Relaxed crystal structures

GdBi3O4Cl4 (Pmm2), relaxed in r2SCAN+D3:
{"group": "Pmm2", "cell": {"a": 3.873, "b": 7.788, "c": 7.294}, "sites": [["Gd", "1a", 0, 0, 0], ["Bi", "1b", 0, 0.5, 0.0117], ["Bi", "2h", 0.5, 0.2466, 0.3454], ["O", "1c", 0.5, 0, 0.179], ["O", "1d", 0.5, 0.5, 0.1745], ["O", "2g", 0, 0.2534, 0.1752], ["Cl", "1a", 0, 0, 0.5377], ["Cl", "1b", 0, 0.5, 0.5354], ["Cl", "2h", 0.5, 0.2292, 0.8301]]}

La3BiO4Cl4 (P4mm), relaxed in r2SCAN+D3:
{"group": "P4mm", "cell": {"a": 5.724, "c": 7.026}, "sites": [["Bi", "1a", 0, 0, 0.172], ["La", "1b", 0.5, 0.5, 0.2058], ["La", "2c", 0.5, 0, 0.8392], ["O", "4d", 0.2477, 0.2477, 0.0214], ["Cl", "2c", 0.5, 0, 0.3933], ["Cl", "1a", 0, 0, 0.6643], ["Cl", "1b", 0.5, 0.5, 0.6595]]}

La3CeO4Cl4 (P4mm), relaxed in r2SCAN+D3:
{"group": "P4mm", "cell": {"a": 5.788, "c": 6.886}, "sites": [["Ce", "1a", 0, 0, 0.178], ["La", "1b", 0.5, 0.5, 0.1837], ["La", "2c", 0.5, 0, 0.8298], ["O", "4d", 0.249, 0.249, 0.0069], ["Cl", "2c", 0.5, 0, 0.3745], ["Cl", "1a", 0, 0, 0.6354], ["Cl", "1b", 0.5, 0.5, 0.6383]]}

La3GdO4Cl4 (P4mm), relaxed in r2SCAN+D3:
{"group": "P4mm", "cell": {"a": 5.747, "c": 6.843}, "sites": [["Gd", "1a", 0, 0, 0.163], ["La", "1b", 0.5, 0.5, 0.1811], ["La", "2c", 0.5, 0, 0.8232], ["O", "4d", 0.2461, 0.2461, 0.003], ["Cl", "2c", 0.5, 0, 0.3672], ["Cl", "1a", 0, 0, 0.6197], ["Cl", "1b", 0.5, 0.5, 0.635]]}

La3BiO4Cl4 (P4mm), relaxed in r2SCAN+D3:
{"group": "P4mm", "cell": {"a": 4.055, "c": 13.969}, "sites": [["Bi", "1a", 0, 0, 0.0803], ["La", "1b", 0.5, 0.5, 0.9071], ["La", "1b", 0.5, 0.5, 0.4058], ["La", "1a", 0, 0, 0.5825], ["O", "2c", 0.5, 0, -0.0025], ["O", "2c", 0.5, 0, 0.4972], ["Cl", "1b", 0.5, 0.5, 0.1795], ["Cl", "1a", 0, 0, 0.3162], ["Cl", "1b", 0.5, 0.5, 0.685], ["Cl", "1a", 0, 0, 0.8169]]}

BaCe3O4Cl4 (P4mm), relaxed in PBE:
{"group": "P4mm", "cell": {"a": 5.831, "c": 7.052}, "sites": [["Ba", "1a", 0, 0, 0.213], ["Ce", "1b", 0.5, 0.5, 0.1501], ["Ce", "2c", 0.5, 0, 0.8326], ["O", "4d", 0.2637, 0.2637, -0.014], ["Cl", "2c", 0.5, 0, 0.3711], ["Cl", "1a", 0, 0, 0.6583], ["Cl", "1b", 0.5, 0.5, 0.6189]]}

BaCe3O4Cl4 (P4mm), relaxed in r2SCAN+D3:
{"group": "P4mm", "cell": {"a": 5.793, "c": 6.91}, "sites": [["Ba", "1a", 0, 0, 0.228], ["Ce", "1b", 0.5, 0.5, 0.1713], ["Ce", "2c", 0.5, 0, 0.846], ["O", "4d", 0.2641, 0.2641, 0.0033], ["Cl", "2c", 0.5, 0, 0.3896], ["Cl", "1a", 0, 0, 0.6758], ["Cl", "1b", 0.5, 0.5, 0.6335]]}

BaLa3O4Cl4 (P4mm), relaxed in PBE:
{"group": "P4mm", "cell": {"a": 5.908, "c": 7.164}, "sites": [["Ba", "1a", 0, 0, 0.22], ["La", "1b", 0.5, 0.5, 0.1847], ["La", "2c", 0.5, 0, 0.839], ["O", "4d", 0.2615, 0.2615, 0.0035], ["Cl", "2c", 0.5, 0, 0.3869], ["Cl", "1a", 0, 0, 0.6679], ["Cl", "1b", 0.5, 0.5, 0.6363]]}

La3EuO4Cl4 (P4mm), relaxed in r2SCAN+D3:
{"group": "P4mm", "cell": {"a": 5.745, "c": 6.877}, "sites": [["Eu", "1a", 0, 0, 0.169], ["La", "1b", 0.5, 0.5, 0.1819], ["La", "2c", 0.5, 0, 0.8247], ["O", "4d", 0.2468, 0.2468, 0.0039], ["Cl", "2c", 0.5, 0, 0.369], ["Cl", "1a", 0, 0, 0.6246], ["Cl", "1b", 0.5, 0.5, 0.6356]]}

La3SbO4Cl4 (P4mm), relaxed in r2SCAN+D3:
{"group": "P4mm", "cell": {"a": 5.66, "c": 7.089}, "sites": [["Sb", "1a", 0, 0, 0.172], ["La", "1b", 0.5, 0.5, 0.2298], ["La", "2c", 0.5, 0, 0.854], ["O", "4d", 0.2427, 0.2427, 0.041], ["Cl", "2c", 0.5, 0, 0.4146], ["Cl", "1a", 0, 0, 0.6854], ["Cl", "1b", 0.5, 0.5, 0.6822]]}

LaCe3O4Cl4 (P4mm), relaxed in r2SCAN+D3:
{"group": "P4mm", "cell": {"a": 5.76, "c": 6.861}, "sites": [["La", "1a", 0, 0, 0.18], ["Ce", "1b", 0.5, 0.5, 0.1721], ["Ce", "2c", 0.5, 0, 0.8255], ["O", "4d", 0.2505, 0.2505, 0.001], ["Cl", "2c", 0.5, 0, 0.3726], ["Cl", "1a", 0, 0, 0.6357], ["Cl", "1b", 0.5, 0.5, 0.6331]]}
